Relaxed surfaces of SnSrCa2Te4 (I4/mmm)

Miller indices refer to the conventional cell with roughly a = 6.5 Å, c = 12.9 Å. A slab's termination, or an adsorbate's site, needn't be the most stable one. Unless it was free, the lattice is the bulk crystal's, which may come from another functional.

A (001) slab (4 Ca, 2 Sn, 2 Sr and 8 Te atoms), relaxed in r2SCAN with the first 8 atoms held:
16
Lattice="6.4696 0 0 0 6.4696 0 0 0 25.2018" pbc="T T F"
Ca 3.235 0 10.946
Ca 0 3.235 10.946
Te 3.235 3.235 10.881
Te 0 0 11.01
Sn 0 0 14.191
Te 3.235 0 14.191
Te 0 3.235 14.191
Sr 3.235 3.235 14.191
Sr 0 0 7.726
Te 3.235 0 7.771
Te 0 3.235 7.771
Sn 3.235 3.235 7.91
Ca 3.235 0 17.306
Ca 0 3.235 17.306
Te 0 0 17.455
Te 3.235 3.235 17.556

A (100) slab (8 Ca, 4 Sn, 4 Sr and 16 Te atoms), relaxed in r2SCAN:
32
Lattice="6.4696 0 0 0 12.9827 0 0 0 25.1044" pbc="T T F"
Te 3.235 0 7.547
Te 0 3.22 7.699
Sr 0 6.491 7.738
Te 3.235 6.491 7.696
Te 0 9.762 7.699
Sn 0 0 7.813
Ca 3.235 3.178 7.896
Ca 3.235 9.804 7.896
Te 0 0 10.795
Sr 3.235 0 10.842
Sn 3.235 6.491 10.752
Ca 0 3.249 10.873
Ca 0 9.734 10.873
Te 3.235 3.308 10.997
Te 0 6.491 10.951
Te 3.235 9.674 10.997
Te 0 3.183 14.108
Te 0 9.8 14.108
Te 3.235 0 14.153
Ca 3.235 3.243 14.231
Ca 3.235 9.74 14.231
Sr 0 6.491 14.262
Te 3.235 6.491 14.31
Sn 0 0 14.352
Ca 0 3.313 17.208
Ca 0 9.67 17.208
Sn 3.235 6.491 17.291
Te 0 0 17.408
Sr 3.235 0 17.366
Te 3.235 3.271 17.405
Te 3.235 9.712 17.405
Te 0 6.491 17.557

A (105) slab (20 Ca, 10 Sn, 10 Sr and 40 Te atoms), relaxed in r2SCAN:
80
Lattice="6.4696 0 0 0 34.8562 0 0 0 27.4485" pbc="T T F"
Te 3.235 0.059 7.593
Sn 0 34.7 7.848
Te 0 7.012 8.147
Te 3.235 24.329 8.218
Ca 3.235 6.985 8.539
Ca 0 24.305 8.641
Te 0 31.924 8.83
Sr 3.235 31.954 8.803
Te 3.235 14.464 8.89
Sr 0 14.389 8.985
Te 3.235 4.142 9.534
Ca 0 4.293 9.619
Te 0 21.456 9.616
Ca 3.235 21.647 9.77
Te 3.235 28.959 10.143
Te 0 11.517 10.184
Sn 3.235 11.802 10.209
Sn 0 28.935 10.344
Ca 3.235 1.095 10.487
Te 0 1.189 10.532
Te 3.235 18.645 10.698
Sr 0 8.407 11.116
Ca 0 18.74 11.073
Sr 3.235 25.88 11.1
Te 3.235 8.314 11.341
Te 0 25.97 11.296
Ca 0 33.05 11.805
Te 0 15.696 11.898
Ca 3.235 15.716 11.851
Te 3.235 33.066 11.913
Sn 3.235 5.41 12.314
Te 0 5.431 12.528
Sn 0 22.774 12.612
Te 3.235 22.938 12.64
Te 3.235 12.636 13.073
Ca 0 12.697 13.118
Te 0 30.034 13.081
Ca 3.235 30.092 13.065
Te 3.235 2.25 13.555
Sr 0 2.377 13.679
Sr 3.235 19.886 13.77
Te 0 20.014 13.894
Ca 3.235 9.566 14.331
Te 0 9.628 14.375
Ca 0 27.028 14.383
Te 3.235 27.086 14.367
Te 0 34.181 14.809
Sn 3.235 34.345 14.836
Te 3.235 16.833 14.92
Sn 0 16.854 15.135
Te 0 24.054 15.535
Ca 0 6.548 15.597
Te 3.235 6.568 15.55
Ca 3.235 24.07 15.643
Te 0 13.95 16.107
Te 3.235 31.15 16.152
Sr 3.235 13.857 16.332
Sr 0 31.24 16.349
Ca 3.235 3.524 16.376
Te 0 3.619 16.751
Te 3.235 21.075 16.916
Ca 0 21.168 16.962
Sn 3.235 28.185 17.105
Sn 0 10.462 17.24
Te 3.235 10.747 17.265
Te 0 28.161 17.306
Ca 0 0.617 17.678
Te 3.235 0.808 17.832
Ca 3.235 17.971 17.83
Te 0 18.121 17.914
Sr 3.235 7.875 18.463
Te 0 7.8 18.559
Sr 0 25.166 18.646
Te 3.235 25.196 18.618
Ca 3.235 32.815 18.808
Ca 0 15.278 18.91
Te 0 32.791 19.231
Te 3.235 15.252 19.301
Sn 3.235 22.42 19.6
Te 0 22.205 19.856
